Relaxed surfaces of Y2IrScW2O12 (P21)

Miller indices refer to the conventional cell with roughly a = 5.2 Å, b = 7.4 Å, c = 11.2 Å, beta = 90.6°. A slab's termination, or an adsorbate's site, needn't be the most stable one. Unless it was free, the lattice is the bulk crystal's, which may come from another functional.

A (103) slab with H2O added as an adsorbate (H2Ir6O73Sc6W12Y12), relaxed in r2SCAN with the first 34 atoms held:
111
Lattice="7.4316 0 0 0 19.2584 0 0 0 24.3485" pbc="T T F"
O 0.92 2.575 6.452
O 6.723 10.812 6.57
O 7.104 5.511 6.942
O 3.832 5.463 7.015
O 4.137 18.887 6.982
O 5.233 7.762 7.072
O 1.89 17.435 7.15
Y 1.641 4.571 7.26
O 1.847 6.984 7.296
O 7.198 19.231 7.333
O 3.516 15.362 7.442
Sc 7.243 7.368 7.529
O 5.755 2.32 7.568
O 0.183 15.234 7.589
Ir 7.425 17.223 7.643
W 3.593 17.3 7.692
W 0.147 1.635 7.813
W 3.665 7.218 7.808
O 1.71 11.477 7.869
Y 1.821 13.814 7.908
O 5.486 16.822 7.933
Sc 3.934 1.408 8.014
Y 5.577 4.48 8.205
W 7.23 10.854 8.21
O 1.941 1.101 8.343
Y 5.584 14.636 8.384
O 3.24 8.925 8.468
Ir 3.576 10.922 8.495
O 7.034 12.816 8.525
O 0.435 9.15 8.587
O 3.939 12.928 8.635
O 0.376 3.608 8.746
O 3.442 3.423 8.784
O 5.521 10.519 9.004
O 4.076 6.436 9.383
O 6.865 6.562 9.411
O 3.267 17.726 9.416
O 0.528 17.63 9.507
O 7.187 1.24 9.796
O 4.159 1.191 9.969
O 1.869 13.545 10.096
O 5.519 3.648 10.346
O 4.228 14.913 10.257
Y 1.853 0.185 10.381
O 0.266 11.116 10.417
O 3.405 11.239 10.429
O 6.952 15.126 10.435
Y 1.862 9.46 10.533
Ir 7.384 13.123 10.517
Sc 0.084 3.11 10.639
W 3.708 3.122 10.693
W 3.657 13.225 10.697
O 1.734 7.156 10.828
O 1.99 2.4 10.94
O 5.681 17.461 10.905
O 5.457 12.706 11.019
W 7.364 6.629 11.151
Sc 3.807 16.718 11.185
W 7.42 16.736 11.162
Ir 3.662 6.741 11.33
Y 5.586 10.404 11.32
O 3.237 4.739 11.383
O 7.118 8.617 11.426
O 3.982 8.743 11.434
Y 5.666 0.393 11.463
O 1.807 16.225 11.499
O 0.509 4.946 11.587
O 5.577 6.308 11.76
O 0.374 18.617 11.942
O 3.407 18.635 12.013
O 4.271 2.222 12.324
O 6.989 2.125 12.423
O 3.173 13.328 12.44
O 0.401 13.425 12.454
O 1.812 9.349 12.843
O 7.101 16.325 13.001
O 4.09 16.346 13.125
O 0.218 6.933 13.22
O 3.324 7.053 13.322
O 4.173 10.72 13.264
Ir 7.3 8.943 13.357
O 6.981 10.935 13.39
Y 1.843 5.254 13.477
W 3.52 9.024 13.636
Y 1.911 15.348 13.633
O 5.544 18.718 13.589
O 1.734 3.069 13.898
Y 5.525 6.067 13.95
W 3.693 18.319 13.884
O 5.433 8.388 13.983
W 0.017 12.642 14.033
Sc 0.074 18.334 14.044
W 7.284 2.561 14.149
Ir 3.675 2.701 14.159
O 1.999 17.545 14.25
O 3.347 0.725 14.344
O 3.861 4.66 14.342
Sc 3.614 12.553 14.328
O 7.201 4.503 14.412
O 5.642 12.934 14.55
Y 5.517 15.412 14.609
O 5.568 2.447 14.657
O 1.602 12.089 14.738
O 0.237 14.366 14.846
O 0.365 0.977 14.876
O 3.474 14.404 14.891
O 3.016 9.045 15.277
O 4.31 17.375 15.537
O 6.861 17.097 15.626
H 5.119 17.747 15.929
H 0.117 16.836 16.245

A (103) slab with H2O added as an adsorbate (H2Ir6O73Sc6W12Y12), relaxed in r2SCAN with the first 34 atoms held:
111
Lattice="7.4316 0 0 0 19.2584 0 0 0 24.3485" pbc="T T F"
O 0.92 2.575 6.452
O 6.723 10.812 6.57
O 7.104 5.511 6.942
O 3.832 5.463 7.015
O 4.137 18.887 6.982
O 5.233 7.762 7.072
O 1.89 17.435 7.15
Y 1.641 4.571 7.26
O 1.847 6.984 7.296
O 7.198 19.231 7.333
O 3.516 15.362 7.442
Sc 7.243 7.368 7.529
O 5.755 2.32 7.568
O 0.183 15.234 7.589
Ir 7.425 17.223 7.643
W 3.593 17.3 7.692
W 0.147 1.635 7.813
W 3.665 7.218 7.808
O 1.71 11.477 7.869
Y 1.821 13.814 7.908
O 5.486 16.822 7.933
Sc 3.934 1.408 8.014
Y 5.577 4.48 8.205
W 7.23 10.854 8.21
O 1.941 1.101 8.343
Y 5.584 14.636 8.384
O 3.24 8.925 8.468
Ir 3.576 10.922 8.495
O 7.034 12.816 8.525
O 0.435 9.15 8.587
O 3.939 12.928 8.635
O 0.376 3.608 8.746
O 3.442 3.423 8.784
O 5.521 10.519 9.004
O 4.083 6.442 9.382
O 6.877 6.559 9.408
O 3.277 17.73 9.417
O 0.55 17.594 9.51
O 7.19 1.235 9.791
O 4.137 1.179 9.969
O 1.862 13.55 10.096
O 5.523 3.65 10.335
O 4.227 14.917 10.268
Y 1.914 0.213 10.386
O 0.263 11.115 10.416
O 3.4 11.241 10.427
Y 1.862 9.453 10.534
Ir 7.377 13.114 10.522
O 6.95 15.109 10.486
Sc 0.083 3.093 10.632
W 3.718 3.134 10.721
W 3.652 13.231 10.696
O 1.739 7.153 10.811
O 1.987 2.404 10.947
O 5.711 17.456 10.918
O 5.451 12.698 11.029
W 0 16.729 11.148
W 7.378 6.613 11.15
Sc 3.802 16.764 11.209
Ir 3.665 6.745 11.32
Y 5.578 10.389 11.316
O 3.221 4.755 11.372
O 7.125 8.613 11.422
O 3.985 8.746 11.434
Y 5.616 0.411 11.467
O 1.81 16.217 11.51
O 0.511 4.928 11.583
O 5.582 6.313 11.739
O 0.434 18.662 11.887
O 3.487 18.615 12.093
O 4.269 2.319 12.33
O 3.153 13.285 12.439
O 6.96 2.126 12.456
O 0.363 13.396 12.465
O 1.813 9.322 12.849
O 4.104 16.241 13.101
O 7.165 16.426 13.075
O 0.235 6.908 13.209
O 3.326 7.026 13.321
O 4.16 10.693 13.266
Y 1.91 5.18 13.45
Ir 7.301 8.912 13.357
O 6.969 10.91 13.389
O 5.664 18.756 13.525
W 3.522 8.986 13.642
Y 1.874 15.36 13.645
Sc 0.234 18.433 13.834
O 1.782 2.981 13.903
Y 5.541 6.022 13.918
O 5.432 8.363 13.981
W 7.398 12.613 14.042
W 3.887 18.185 14.047
W 7.325 2.543 14.165
O 3.941 4.589 14.2
Ir 3.73 2.577 14.283
Sc 3.541 12.471 14.314
O 2.054 17.516 14.297
O 7.25 4.462 14.402
O 3.495 0.573 14.6
O 5.581 12.854 14.553
Y 5.384 15.251 14.566
O 5.644 2.378 14.829
O 1.537 12.074 14.779
O 0.137 14.371 14.836
O 0.464 0.957 14.89
O 3.408 14.329 14.902
O 3.016 9.027 15.283
O 4.66 17.237 15.403
O 3.26 2.647 16.33
H 2.766 1.814 16.41
H 4.125 2.471 16.732

A (103) slab with H2O added as an adsorbate (H2Ir6O73Sc6W12Y12), relaxed in r2SCAN with the first 34 atoms held:
111
Lattice="7.4316 0 0 0 19.2584 0 0 0 24.3485" pbc="T T F"
O 0.92 2.575 6.452
O 6.723 10.812 6.57
O 7.104 5.511 6.942
O 3.832 5.463 7.015
O 4.137 18.887 6.982
O 5.233 7.762 7.072
O 1.89 17.435 7.15
Y 1.641 4.571 7.26
O 1.847 6.984 7.296
O 7.198 19.231 7.333
O 3.516 15.362 7.442
Sc 7.243 7.368 7.529
O 5.755 2.32 7.568
O 0.183 15.234 7.589
Ir 7.425 17.223 7.643
W 3.593 17.3 7.692
W 0.147 1.635 7.813
W 3.665 7.218 7.808
O 1.71 11.477 7.869
Y 1.821 13.814 7.908
O 5.486 16.822 7.933
Sc 3.934 1.408 8.014
Y 5.577 4.48 8.205
W 7.23 10.854 8.21
O 1.941 1.101 8.343
Y 5.584 14.636 8.384
O 3.24 8.925 8.468
Ir 3.576 10.922 8.495
O 7.034 12.816 8.525
O 0.435 9.15 8.587
O 3.939 12.928 8.635
O 0.376 3.608 8.746
O 3.442 3.423 8.784
O 5.521 10.519 9.004
O 4.093 6.442 9.376
O 6.887 6.545 9.411
O 3.272 17.727 9.414
O 0.547 17.597 9.509
O 7.2 1.243 9.787
O 4.141 1.182 9.964
O 1.857 13.544 10.096
O 5.532 3.624 10.345
O 4.221 14.915 10.265
Y 1.913 0.207 10.386
O 0.257 11.115 10.417
O 3.398 11.235 10.429
Y 1.842 9.455 10.525
Ir 7.372 13.117 10.522
O 6.937 15.109 10.477
Sc 0.098 3.105 10.643
W 3.711 3.139 10.702
W 3.647 13.234 10.694
O 1.733 7.164 10.813
O 5.7 17.452 10.904
O 1.998 2.399 10.956
O 5.446 12.698 11.03
W 7.418 16.729 11.145
W 7.38 6.599 11.161
Sc 3.79 16.761 11.21
O 3.249 4.761 11.321
Ir 3.656 6.732 11.313
Y 5.577 10.402 11.315
O 7.11 8.617 11.409
Y 5.625 0.409 11.456
O 3.964 8.743 11.478
O 1.796 16.209 11.503
O 0.529 4.939 11.633
O 5.574 6.3 11.73
O 0.422 18.656 11.879
O 3.466 18.612 12.067
O 4.272 2.258 12.341
O 7.002 2.12 12.436
O 3.147 13.297 12.437
O 0.355 13.418 12.467
O 1.783 9.348 12.851
O 4.082 16.245 13.1
O 7.146 16.429 13.068
O 0.187 6.943 13.196
O 3.304 7.031 13.288
Ir 7.261 8.937 13.343
O 4.125 10.697 13.301
O 6.937 10.936 13.381
O 5.643 18.757 13.504
W 3.495 8.987 13.608
Y 1.851 15.382 13.64
Y 1.809 5.279 13.673
Sc 0.208 18.443 13.833
Y 5.509 6.023 13.914
O 1.739 3.059 13.97
O 5.405 8.386 13.975
W 7.372 12.641 14.042
W 3.854 18.218 14.033
W 7.279 2.542 14.166
Ir 3.678 2.617 14.199
O 3.906 4.599 14.21
Sc 3.516 12.509 14.317
O 2.028 17.528 14.283
O 7.156 4.474 14.445
O 3.449 0.613 14.521
O 5.552 12.879 14.552
Y 5.353 15.293 14.582
O 5.572 2.373 14.678
O 1.509 12.087 14.778
O 0.112 14.388 14.839
O 0.401 0.959 14.876
O 3.377 14.356 14.913
O 2.946 8.869 15.263
O 4.631 17.278 15.395
O 1.808 6.52 15.726
H 2.195 7.438 15.692
H 1.497 6.353 16.618

A (103) slab with H2O added as an adsorbate (H2Ir6O73Sc6W12Y12), relaxed in r2SCAN with the first 34 atoms held:
111
Lattice="7.4316 0 0 0 19.2584 0 0 0 24.3485" pbc="T T F"
O 0.92 2.575 6.452
O 6.723 10.812 6.57
O 7.104 5.511 6.942
O 3.832 5.463 7.015
O 4.137 18.887 6.982
O 5.233 7.762 7.072
O 1.89 17.435 7.15
Y 1.641 4.571 7.26
O 1.847 6.984 7.296
O 7.198 19.231 7.333
O 3.516 15.362 7.442
Sc 7.243 7.368 7.529
O 5.755 2.32 7.568
O 0.183 15.234 7.589
Ir 7.425 17.223 7.643
W 3.593 17.3 7.692
W 0.147 1.635 7.813
W 3.665 7.218 7.808
O 1.71 11.477 7.869
Y 1.821 13.814 7.908
O 5.486 16.822 7.933
Sc 3.934 1.408 8.014
Y 5.577 4.48 8.205
W 7.23 10.854 8.21
O 1.941 1.101 8.343
Y 5.584 14.636 8.384
O 3.24 8.925 8.468
Ir 3.576 10.922 8.495
O 7.034 12.816 8.525
O 0.435 9.15 8.587
O 3.939 12.928 8.635
O 0.376 3.608 8.746
O 3.442 3.423 8.784
O 5.521 10.519 9.004
O 4.077 6.439 9.383
O 6.858 6.548 9.406
O 3.274 17.731 9.414
O 0.55 17.601 9.508
O 7.195 1.247 9.785
O 4.14 1.19 9.968
O 1.864 13.547 10.093
O 5.519 3.637 10.344
O 4.225 14.912 10.267
Y 1.91 0.206 10.386
O 0.263 11.115 10.42
O 3.401 11.234 10.427
Y 1.843 9.456 10.546
Ir 7.378 13.117 10.522
O 6.944 15.108 10.473
Sc 0.087 3.117 10.642
W 3.71 3.13 10.699
W 3.654 13.227 10.694
O 1.73 7.166 10.826
O 1.991 2.407 10.949
O 5.705 17.451 10.901
O 5.453 12.698 11.029
W 7.35 6.659 11.147
W 7.423 16.728 11.144
Sc 3.796 16.759 11.206
Ir 3.657 6.735 11.326
Y 5.599 10.387 11.316
O 3.228 4.748 11.364
O 7.058 8.595 11.414
Y 5.633 0.405 11.455
O 3.971 8.741 11.462
O 1.801 16.212 11.5
O 0.499 4.96 11.58
O 5.572 6.28 11.769
O 0.426 18.659 11.878
O 3.473 18.612 12.065
O 4.27 2.249 12.336
O 6.997 2.123 12.431
O 3.146 13.283 12.435
O 0.37 13.432 12.463
O 1.837 9.333 12.843
O 4.085 16.241 13.096
O 7.154 16.43 13.065
O 0.243 6.917 13.238
O 3.318 7.025 13.318
O 4.168 10.701 13.266
Y 1.86 5.216 13.449
Ir 7.36 8.926 13.401
O 6.985 10.935 13.39
O 5.654 18.756 13.5
W 3.579 8.979 13.619
Y 1.858 15.386 13.637
Sc 0.215 18.447 13.833
O 1.77 3.028 13.914
Y 5.556 6.028 13.947
O 5.414 8.383 13.94
W 7.378 12.649 14.034
W 3.861 18.224 14.029
W 7.311 2.549 14.155
Ir 3.71 2.632 14.201
O 3.903 4.617 14.255
Sc 3.516 12.491 14.308
O 2.037 17.536 14.28
O 7.232 4.482 14.415
O 3.479 0.625 14.514
O 5.562 12.873 14.536
Y 5.355 15.292 14.578
O 5.606 2.415 14.692
O 1.5 12.075 14.811
O 0.119 14.396 14.838
O 0.42 0.962 14.869
O 3.384 14.339 14.902
O 2.967 9.007 15.263
O 0.412 9.149 15.423
O 4.636 17.277 15.388
H 1.424 9.071 15.462
H 0.256 10.078 15.646

A (103) slab with NH3 added as an adsorbate (H3Ir6NO72Sc6W12Y12), relaxed in r2SCAN with the first 34 atoms held:
112
Lattice="7.4316 0 0 0 19.2584 0 0 0 24.3485" pbc="T T F"
O 0.92 2.575 6.452
O 6.723 10.812 6.57
O 7.104 5.511 6.942
O 3.832 5.463 7.015
O 4.137 18.887 6.982
O 5.233 7.762 7.072
O 1.89 17.435 7.15
Y 1.641 4.571 7.26
O 1.847 6.984 7.296
O 7.198 19.231 7.333
O 3.516 15.362 7.442
Sc 7.243 7.368 7.529
O 5.755 2.32 7.568
O 0.183 15.234 7.589
Ir 7.425 17.223 7.643
W 3.593 17.3 7.692
W 0.147 1.635 7.813
W 3.665 7.218 7.808
O 1.71 11.477 7.869
Y 1.821 13.814 7.908
O 5.486 16.822 7.933
Sc 3.934 1.408 8.014
Y 5.577 4.48 8.205
W 7.23 10.854 8.21
O 1.941 1.101 8.343
Y 5.584 14.636 8.384
O 3.24 8.925 8.468
Ir 3.576 10.922 8.495
O 7.034 12.816 8.525
O 0.435 9.15 8.587
O 3.939 12.928 8.635
O 0.376 3.608 8.746
O 3.442 3.423 8.784
O 5.521 10.519 9.004
O 4.085 6.442 9.381
O 6.877 6.564 9.407
O 3.276 17.729 9.416
O 0.553 17.591 9.508
O 7.191 1.236 9.789
O 4.136 1.178 9.968
O 1.861 13.547 10.097
O 5.524 3.655 10.336
O 4.227 14.917 10.269
Y 1.917 0.216 10.388
O 0.264 11.113 10.414
O 3.398 11.24 10.426
Y 1.861 9.453 10.528
Ir 7.376 13.113 10.521
O 6.947 15.107 10.483
Sc 0.084 3.093 10.63
W 3.724 3.127 10.732
W 3.651 13.234 10.695
O 1.739 7.153 10.815
O 5.71 17.455 10.913
O 1.988 2.409 10.95
O 5.449 12.696 11.027
W 7.376 6.616 11.148
W 7.429 16.728 11.146
Sc 3.799 16.766 11.211
Ir 3.666 6.745 11.32
Y 5.579 10.394 11.314
O 3.223 4.752 11.391
O 7.124 8.616 11.42
O 3.99 8.747 11.437
Y 5.616 0.412 11.47
O 1.808 16.214 11.51
O 0.507 4.931 11.579
O 5.583 6.312 11.738
O 0.432 18.661 11.88
O 3.485 18.617 12.09
O 4.272 2.323 12.327
O 3.155 13.289 12.44
O 6.977 2.129 12.454
O 0.363 13.401 12.464
O 1.814 9.321 12.849
O 4.102 16.243 13.1
O 7.165 16.428 13.073
O 0.235 6.916 13.208
O 3.329 7.026 13.322
O 4.165 10.694 13.27
Y 1.908 5.185 13.431
Ir 7.298 8.917 13.355
O 6.969 10.916 13.387
O 5.666 18.755 13.519
W 3.522 8.99 13.635
Y 1.876 15.364 13.645
Sc 0.23 18.434 13.828
Y 5.54 6.024 13.914
O 1.787 3.004 13.963
O 5.438 8.36 13.988
W 7.394 12.62 14.039
W 3.88 18.195 14.05
W 7.328 2.542 14.167
Ir 3.733 2.592 14.347
O 3.915 4.617 14.292
Sc 3.539 12.478 14.317
O 2.055 17.52 14.3
O 7.244 4.473 14.399
O 3.508 0.587 14.586
O 5.582 12.856 14.563
Y 5.384 15.265 14.567
O 5.655 2.387 14.821
O 1.533 12.082 14.778
O 0.137 14.38 14.833
O 0.46 0.951 14.887
O 3.408 14.332 14.904
O 3.021 9.028 15.28
O 4.663 17.247 15.402
N 3.313 2.719 16.328
H 2.501 2.141 16.542
H 3.14 3.681 16.613
H 4.111 2.362 16.849

A (103) slab with NH3 added as an adsorbate (H3Ir6NO72Sc6W12Y12), relaxed in r2SCAN with the first 34 atoms held:
112
Lattice="7.4316 0 0 0 19.2584 0 0 0 24.3485" pbc="T T F"
O 0.92 2.575 6.452
O 6.723 10.812 6.57
O 7.104 5.511 6.942
O 3.832 5.463 7.015
O 4.137 18.887 6.982
O 5.233 7.762 7.072
O 1.89 17.435 7.15
Y 1.641 4.571 7.26
O 1.847 6.984 7.296
O 7.198 19.231 7.333
O 3.516 15.362 7.442
Sc 7.243 7.368 7.529
O 5.755 2.32 7.568
O 0.183 15.234 7.589
Ir 7.425 17.223 7.643
W 3.593 17.3 7.692
W 0.147 1.635 7.813
W 3.665 7.218 7.808
O 1.71 11.477 7.869
Y 1.821 13.814 7.908
O 5.486 16.822 7.933
Sc 3.934 1.408 8.014
Y 5.577 4.48 8.205
W 7.23 10.854 8.21
O 1.941 1.101 8.343
Y 5.584 14.636 8.384
O 3.24 8.925 8.468
Ir 3.576 10.922 8.495
O 7.034 12.816 8.525
O 0.435 9.15 8.587
O 3.939 12.928 8.635
O 0.376 3.608 8.746
O 3.442 3.423 8.784
O 5.521 10.519 9.004
O 4.083 6.436 9.38
O 6.869 6.557 9.409
O 3.276 17.733 9.414
O 0.553 17.607 9.507
O 7.192 1.241 9.785
O 4.142 1.193 9.969
O 1.866 13.547 10.091
O 5.519 3.641 10.347
O 4.227 14.914 10.276
Y 1.912 0.198 10.387
O 0.266 11.115 10.415
O 3.403 11.235 10.431
Y 1.854 9.463 10.528
Ir 7.381 13.117 10.518
O 6.949 15.107 10.47
Sc 0.082 3.094 10.636
W 3.71 3.127 10.7
W 3.65 13.232 10.719
O 1.734 7.156 10.823
O 1.991 2.404 10.949
O 5.708 17.451 10.897
O 5.454 12.699 11.035
W 7.367 6.622 11.149
W 7.426 16.724 11.141
Sc 3.799 16.757 11.203
Ir 3.66 6.735 11.322
Y 5.575 10.409 11.321
O 3.227 4.747 11.366
O 7.114 8.615 11.417
Y 5.629 0.394 11.46
O 3.975 8.739 11.461
O 1.804 16.216 11.495
O 0.509 4.938 11.582
O 5.576 6.304 11.748
O 0.425 18.663 11.879
O 3.477 18.614 12.062
O 4.269 2.257 12.342
O 6.99 2.123 12.434
O 3.158 13.288 12.448
O 0.392 13.432 12.454
O 1.791 9.336 12.855
O 4.087 16.246 13.095
O 7.156 16.429 13.057
O 0.215 6.923 13.217
O 3.317 7.022 13.31
O 4.133 10.687 13.305
O 6.936 10.937 13.349
Ir 7.273 8.928 13.351
Y 1.862 5.212 13.464
O 5.655 18.751 13.504
W 3.496 8.987 13.63
Y 1.871 15.36 13.632
Sc 0.216 18.437 13.83
O 1.766 3.028 13.919
Y 5.53 6.031 13.933
O 5.421 8.367 13.994
W 7.378 12.643 14.018
W 3.859 18.217 14.031
W 7.305 2.547 14.158
Ir 3.705 2.627 14.207
O 3.89 4.617 14.268
O 2.039 17.528 14.277
O 7.228 4.487 14.411
Sc 3.544 12.469 14.448
O 3.477 0.621 14.515
O 5.573 12.896 14.527
Y 5.357 15.285 14.564
O 5.602 2.415 14.701
O 1.467 12.074 14.803
O 0.123 14.395 14.824
O 0.416 0.962 14.868
O 3.385 14.36 14.933
O 2.993 8.949 15.287
O 4.635 17.278 15.391
H 3.362 10.491 16.379
N 3.659 11.461 16.514
H 4.549 11.458 16.998
H 2.977 11.91 17.114

A (103) slab with NH3 added as an adsorbate (H3Ir6NO72Sc6W12Y12), relaxed in r2SCAN with the first 34 atoms held:
112
Lattice="7.4316 0 0 0 19.2584 0 0 0 24.3485" pbc="T T F"
O 0.92 2.575 6.452
O 6.723 10.812 6.57
O 7.104 5.511 6.942
O 3.832 5.463 7.015
O 4.137 18.887 6.982
O 5.233 7.762 7.072
O 1.89 17.435 7.15
Y 1.641 4.571 7.26
O 1.847 6.984 7.296
O 7.198 19.231 7.333
O 3.516 15.362 7.442
Sc 7.243 7.368 7.529
O 5.755 2.32 7.568
O 0.183 15.234 7.589
Ir 7.425 17.223 7.643
W 3.593 17.3 7.692
W 0.147 1.635 7.813
W 3.665 7.218 7.808
O 1.71 11.477 7.869
Y 1.821 13.814 7.908
O 5.486 16.822 7.933
Sc 3.934 1.408 8.014
Y 5.577 4.48 8.205
W 7.23 10.854 8.21
O 1.941 1.101 8.343
Y 5.584 14.636 8.384
O 3.24 8.925 8.468
Ir 3.576 10.922 8.495
O 7.034 12.816 8.525
O 0.435 9.15 8.587
O 3.939 12.928 8.635
O 0.376 3.608 8.746
O 3.442 3.423 8.784
O 5.521 10.519 9.004
O 4.077 6.438 9.383
O 6.87 6.561 9.413
O 3.276 17.73 9.415
O 0.553 17.599 9.508
O 7.193 1.24 9.784
O 4.143 1.19 9.965
O 1.861 13.547 10.094
O 5.519 3.642 10.346
O 4.225 14.915 10.262
Y 1.914 0.201 10.386
O 0.261 11.115 10.415
O 3.399 11.24 10.426
Y 1.856 9.447 10.533
Ir 7.376 13.116 10.522
O 6.944 15.108 10.476
Sc 0.083 3.098 10.637
W 3.71 3.128 10.699
W 3.651 13.233 10.694
O 1.727 7.154 10.834
O 1.991 2.404 10.944
O 5.708 17.45 10.901
O 5.449 12.701 11.028
W 7.426 16.726 11.146
W 7.346 6.616 11.164
Sc 3.8 16.758 11.207
Ir 3.659 6.737 11.33
Y 5.576 10.398 11.313
O 3.232 4.745 11.374
O 7.123 8.623 11.412
O 3.971 8.74 11.434
Y 5.632 0.399 11.457
O 1.804 16.212 11.5
O 0.501 4.933 11.589
O 5.575 6.331 11.763
O 0.429 18.66 11.878
O 3.477 18.61 12.062
O 4.269 2.237 12.331
O 6.993 2.122 12.432
O 3.149 13.307 12.436
O 0.362 13.427 12.466
O 1.825 9.348 12.862
O 4.094 16.246 13.098
O 7.159 16.431 13.065
O 0.226 6.934 13.226
O 3.33 7.035 13.32
Ir 7.313 8.947 13.339
O 4.142 10.72 13.257
O 6.969 10.94 13.369
Y 1.869 5.221 13.451
O 5.66 18.753 13.502
W 3.541 8.998 13.623
Y 1.865 15.378 13.639
Sc 0.221 18.448 13.832
O 1.77 3.024 13.896
O 5.434 8.431 13.9
Y 5.545 6.037 14.034
W 7.386 12.643 14.041
W 3.866 18.219 14.03
Ir 3.708 2.632 14.193
W 7.314 2.554 14.155
O 3.88 4.611 14.276
Sc 3.529 12.496 14.308
O 2.042 17.535 14.281
O 7.252 4.487 14.433
O 3.485 0.623 14.506
O 5.569 12.87 14.557
Y 5.362 15.29 14.581
O 5.606 2.431 14.691
O 1.522 12.093 14.781
O 0.123 14.395 14.837
O 0.418 0.969 14.874
O 3.394 14.35 14.907
O 3.088 8.961 15.298
O 4.641 17.279 15.393
H 4.332 7.58 16.207
N 5.028 6.84 16.35
H 5.785 7.265 16.874
H 4.611 6.138 16.951

A (103) slab with NH3 added as an adsorbate (H3Ir6NO72Sc6W12Y12), relaxed in r2SCAN with the first 34 atoms held:
112
Lattice="7.4316 0 0 0 19.2584 0 0 0 24.3485" pbc="T T F"
O 0.92 2.575 6.452
O 6.723 10.812 6.57
O 7.104 5.511 6.942
O 3.832 5.463 7.015
O 4.137 18.887 6.982
O 5.233 7.762 7.072
O 1.89 17.435 7.15
Y 1.641 4.571 7.26
O 1.847 6.984 7.296
O 7.198 19.231 7.333
O 3.516 15.362 7.442
Sc 7.243 7.368 7.529
O 5.755 2.32 7.568
O 0.183 15.234 7.589
Ir 7.425 17.223 7.643
W 3.593 17.3 7.692
W 0.147 1.635 7.813
W 3.665 7.218 7.808
O 1.71 11.477 7.869
Y 1.821 13.814 7.908
O 5.486 16.822 7.933
Sc 3.934 1.408 8.014
Y 5.577 4.48 8.205
W 7.23 10.854 8.21
O 1.941 1.101 8.343
Y 5.584 14.636 8.384
O 3.24 8.925 8.468
Ir 3.576 10.922 8.495
O 7.034 12.816 8.525
O 0.435 9.15 8.587
O 3.939 12.928 8.635
O 0.376 3.608 8.746
O 3.442 3.423 8.784
O 5.521 10.519 9.004
O 4.078 6.439 9.383
O 6.866 6.537 9.402
O 3.272 17.731 9.414
O 0.548 17.603 9.508
O 7.195 1.249 9.786
O 4.138 1.189 9.968
O 1.863 13.549 10.093
O 5.518 3.636 10.346
O 4.226 14.913 10.267
Y 1.907 0.209 10.387
O 0.264 11.118 10.42
O 3.399 11.234 10.427
Ir 7.378 13.119 10.52
O 6.942 15.111 10.472
Sc 0.088 3.124 10.644
Y 1.843 9.457 10.559
W 3.709 3.131 10.699
W 3.655 13.226 10.691
O 1.734 7.168 10.834
O 5.702 17.453 10.903
O 1.99 2.409 10.951
O 5.452 12.697 11.028
W 7.35 6.674 11.142
W 7.42 16.73 11.143
Sc 3.793 16.759 11.204
Ir 3.657 6.739 11.326
Y 5.594 10.378 11.318
O 3.228 4.748 11.365
O 7.071 8.595 11.392
Y 5.633 0.409 11.455
O 3.974 8.741 11.459
O 1.798 16.214 11.5
O 0.495 4.967 11.582
O 5.574 6.286 11.755
O 0.423 18.661 11.879
O 3.47 18.611 12.065
O 4.268 2.248 12.338
O 6.995 2.126 12.432
O 3.144 13.279 12.433
O 0.37 13.444 12.461
O 1.835 9.342 12.877
O 4.08 16.24 13.095
O 7.151 16.431 13.066
O 0.239 6.919 13.256
O 3.314 7.026 13.319
O 4.173 10.691 13.29
Y 1.851 5.216 13.44
Ir 7.345 8.934 13.421
O 6.972 10.948 13.366
O 5.65 18.757 13.5
W 3.562 8.976 13.649
Y 1.855 15.387 13.636
Sc 0.211 18.446 13.833
O 1.762 3.028 13.921
Y 5.544 6.016 13.921
O 5.423 8.352 13.969
W 7.371 12.654 14.025
W 3.858 18.225 14.027
W 7.304 2.549 14.159
Ir 3.701 2.633 14.201
O 3.887 4.616 14.263
Sc 3.512 12.488 14.299
O 2.034 17.536 14.281
O 7.227 4.481 14.426
O 3.474 0.624 14.513
O 5.556 12.878 14.529
Y 5.349 15.293 14.575
O 5.597 2.416 14.691
O 1.489 12.065 14.81
O 0.116 14.393 14.84
O 0.411 0.961 14.873
O 3.378 14.336 14.902
O 3.047 8.984 15.307
N 0.282 9.254 15.416
O 4.632 17.277 15.388
H 0.597 10.222 15.519
H 1.061 8.695 15.76
H 6.879 9.108 15.979
